Relaxed crystal structures

ZnMn4S8 (F-43m), relaxed in PBEsol:
{"group": "F-43m", "cell": {"a": 9.249}, "sites": [["Zn", "4a", 0, 0, 0], ["Mn", "16e", 0.6072, 0.6072, 0.6072], ["S", "16e", 0.3716, 0.3716, 0.3716], ["S", "16e", 0.8603, 0.8603, 0.8603]]}

Mn4GeS8 (F-43m), relaxed in PBEsol:
{"group": "F-43m", "cell": {"a": 9.296}, "sites": [["Ge", "4a", 0, 0, 0], ["Mn", "16e", 0.6052, 0.6052, 0.6052], ["S", "16e", 0.3727, 0.3727, 0.3727], ["S", "16e", 0.859, 0.859, 0.859]]}

Mn4TaS8 (R-3m), relaxed in PBEsol:
{"group": "R-3m", "cell": {"a": 6.481, "c": 18.685}, "sites": [["Mn", "3a", 0, 0, 0], ["Mn", "9d", 0.5, 0, 0.5], ["Ta", "3b", 0, 0, 0.5], ["S", "6c", 0, 0, 0.2376], ["S", "18h", 0.1585, 0.8415, 0.0905]]}
